Relaxed surfaces of Te5Lu4 (I4/m)

Miller indices refer to the conventional cell with roughly a = 9.5 Å, c = 6.0 Å. A slab's termination, or an adsorbate's site, needn't be the most stable one. Unless it was free, the lattice is the bulk crystal's, which may come from another functional.

A (001) slab (16 Lu and 20 Te atoms), relaxed in r2SCAN:
36
Lattice="9.4571 0 0 0 9.4571 0 0 0 24.271" pbc="T T F"
Te 0 0 7.199
Te 3.782 1.838 7.446
Te 7.619 3.782 7.446
Te 1.838 5.675 7.446
Te 5.675 7.619 7.446
Lu 6.628 0.974 7.89
Lu 0.974 2.829 7.89
Lu 8.483 6.628 7.89
Lu 2.829 8.483 7.89
Lu 3.816 1.905 10.521
Lu 7.552 3.816 10.521
Te 4.729 4.729 10.453
Lu 1.905 5.641 10.521
Lu 5.641 7.552 10.521
Te 6.707 0.914 10.742
Te 0.914 2.75 10.742
Te 8.543 6.707 10.742
Te 2.75 8.543 10.742
Te 3.815 1.979 13.529
Te 7.478 3.815 13.529
Te 1.979 5.642 13.529
Te 5.642 7.478 13.529
Lu 6.634 0.913 13.75
Lu 0.913 2.823 13.75
Lu 8.544 6.634 13.75
Lu 2.823 8.544 13.75
Te 0 0 13.819
Lu 3.755 1.899 16.381
Lu 7.558 3.755 16.381
Lu 1.899 5.702 16.381
Lu 5.702 7.558 16.381
Te 6.566 0.946 16.825
Te 0.946 2.891 16.825
Te 8.511 6.566 16.825
Te 2.891 8.511 16.825
Te 4.729 4.729 17.072

A (310) slab (16 Lu and 20 Te atoms), relaxed in r2SCAN:
36
Lattice="6.0207 0 0 3.0103 14.9529 0 0 0 24.3424" pbc="T T F"
Te 3.01 0.011 7.279
Te 3.01 11.912 7.423
Te 3.01 5.953 7.541
Te 6.021 9.058 7.466
Te 6.021 2.883 7.584
Lu 3.01 3.052 7.923
Lu 3.01 8.867 7.919
Lu 6.021 12.005 7.956
Lu 3.01 14.892 7.995
Lu 3.01 5.969 10.512
Lu 6.021 9.02 10.523
Lu 3.01 11.942 10.522
Te 6.021 5.975 10.596
Lu 6.021 2.974 10.668
Te 3.01 2.917 10.796
Te 3.01 8.963 10.837
Te 6.021 12.065 10.795
Te 3.01 14.939 10.822
Te 3.01 0.009 13.506
Te 3.01 6.055 13.546
Te 6.021 8.986 13.52
Te 3.01 11.86 13.548
Te 6.021 2.997 13.746
Lu 6.021 5.997 13.674
Lu 3.01 3.002 13.831
Lu 6.021 11.983 13.82
Lu 3.01 14.905 13.819
Lu 6.021 9.033 16.348
Lu 3.01 0.105 16.423
Lu 3.01 5.919 16.42
Lu 3.01 11.92 16.387
Te 3.01 3.019 16.802
Te 6.021 6.089 16.758
Te 6.021 12.013 16.92
Te 3.01 14.867 16.876
Te 3.01 8.961 17.063

A (100) slab (12 Lu and 15 Te atoms), relaxed in r2SCAN:
27
Lattice="6.0207 0 0 0 9.4571 0 0 0 28.5978" pbc="T T F"
Te 0 5.542 7.526
Lu 3.01 5.379 8.063
Te 3.01 2.595 8.629
Lu 0 2.866 8.966
Te 0 0.003 9.516
Lu 0 6.642 10.407
Te 3.01 6.745 10.539
Lu 3.01 3.807 11.477
Te 0 3.885 11.699
Lu 0 0.921 12.334
Te 3.01 0.907 12.348
Te 0 7.533 13.359
Lu 3.01 7.538 13.408
Te 3.01 4.729 14.299
Te 0 1.924 15.239
Lu 3.01 1.92 15.19
Lu 0 8.536 16.264
Te 3.01 8.55 16.25
Te 0 5.572 16.899
Lu 3.01 5.65 17.121
Te 3.01 2.712 18.059
Lu 0 2.816 18.191
Te 0 9.454 19.082
Lu 0 6.591 19.632
Te 3.01 6.862 19.968
Lu 3.01 4.078 20.535
Te 0 3.915 21.072

A (110) slab (16 Lu and 20 Te atoms), relaxed in r2SCAN:
36
Lattice="7.3335 0 0 2.3906 10.9801 0 0 0 28.6143" pbc="T T F"
Te 0.088 0.064 7.592
Te 1.165 3.915 8.832
Te 6.09 9.235 8.876
Lu 2.263 1.026 9.101
Lu 7.476 6.638 9.435
Te 2.627 7.766 10.146
Lu 8.525 10.476 10.093
Te 4.84 2.281 10.182
Lu 3.375 4.9 10.564
Lu 7.348 3.379 11.663
Lu 4.939 8.803 11.698
Te 1.162 0.548 11.772
Te 5.947 5.996 11.81
Lu 8.604 7.134 12.846
Lu 3.697 1.661 13.002
Te 7.412 9.943 12.957
Te 2.463 4.386 13.184
Te 6.105 2.734 14.31
Te 3.619 8.246 14.304
Te 7.261 6.594 15.43
Lu 6.027 9.319 15.613
Te 2.312 1.037 15.657
Lu 1.12 3.846 15.768
Te 3.777 4.984 16.804
Te 8.562 10.432 16.842
Lu 4.785 2.177 16.917
Lu 2.377 7.601 16.952
Lu 6.349 6.081 18.05
Te 4.884 8.699 18.432
Lu 1.199 0.504 18.521
Te 7.097 3.214 18.469
Lu 2.248 4.342 19.179
Lu 7.461 9.954 19.514
Te 3.634 1.745 19.738
Te 8.559 7.065 19.782
Te 9.636 10.916 21.022

A (101) slab (12 Lu and 15 Te atoms), relaxed in r2SCAN:
27
Lattice="7.3335 0 0 1.2357 7.2286 0 0 0 29.4926" pbc="T T F"
Te 7.273 3.998 7.52
Te 3.662 1.902 8.482
Lu 6.27 6.508 8.603
Lu 2.264 4.433 9.306
Te 0.235 0.121 9.457
Lu 6.122 2.738 10.025
Te 4.811 5.347 10.76
Lu 2.514 0.94 11.178
Te 1.137 3.578 11.799
Te 4.974 1.606 12.658
Lu 3.649 4.273 13.303
Te 2.385 7.012 13.626
Lu 7.321 2.455 14.337
Te 6.098 5.144 14.746
Lu 3.638 0.604 15.156
Te 2.477 3.276 15.866
Lu 1.213 6.015 16.189
Te 5.986 1.453 16.835
Te 3.726 6.709 17.694
Lu 1.112 2.119 18.315
Te 7.385 4.941 18.733
Lu 4.837 0.321 19.468
Te 3.391 2.938 20.036
Lu 2.598 5.855 20.186
Lu 5.925 3.779 20.889
Te 7.298 1.157 21.011
Te 4.923 6.289 21.972

A (130) slab (16 Lu and 20 Te atoms), relaxed in r2SCAN with the first 17 atoms held:
36
Lattice="6.0207 0 0 3.0103 14.9529 0 0 0 28.4916" pbc="T T F"
Lu 3.01 4.213 11.86
Te 6.021 4.234 11.9
Te 6.021 8.327 12.498
Lu 3.01 8.367 12.477
Lu 3.01 12.567 13.024
Te 6.021 12.607 13.003
Te 3.01 1.747 13.601
Lu 6.021 1.769 13.641
Te 3.01 5.981 14.246
Te 3.01 10.215 14.89
Lu 6.021 10.194 14.85
Te 3.01 14.308 15.489
Lu 6.021 14.349 15.468
Lu 3.01 3.595 16.014
Te 6.021 3.635 15.993
Lu 3.01 7.75 16.632
Te 6.021 7.729 16.592
Te 6.021 4.585 7.531
Lu 3.01 4.633 8.062
Te 6.021 8.988 8.243
Te 3.01 2.168 9.494
Lu 6.021 2.408 9.679
Lu 6.021 6.629 9.866
Te 3.01 6.666 10.026
Lu 6.021 10.543 10.602
Te 3.01 10.791 10.622
Te 3.01 14.942 11.258
Te 6.021 11.959 17.242
Lu 6.021 1.267 17.623
Te 3.01 1.18 17.971
Lu 6.021 5.536 18.438
Te 3.01 5.195 18.53
Lu 6.021 9.527 18.833
Te 3.01 9.836 18.984
Lu 3.01 7.348 20.359
Te 6.021 7.296 20.954
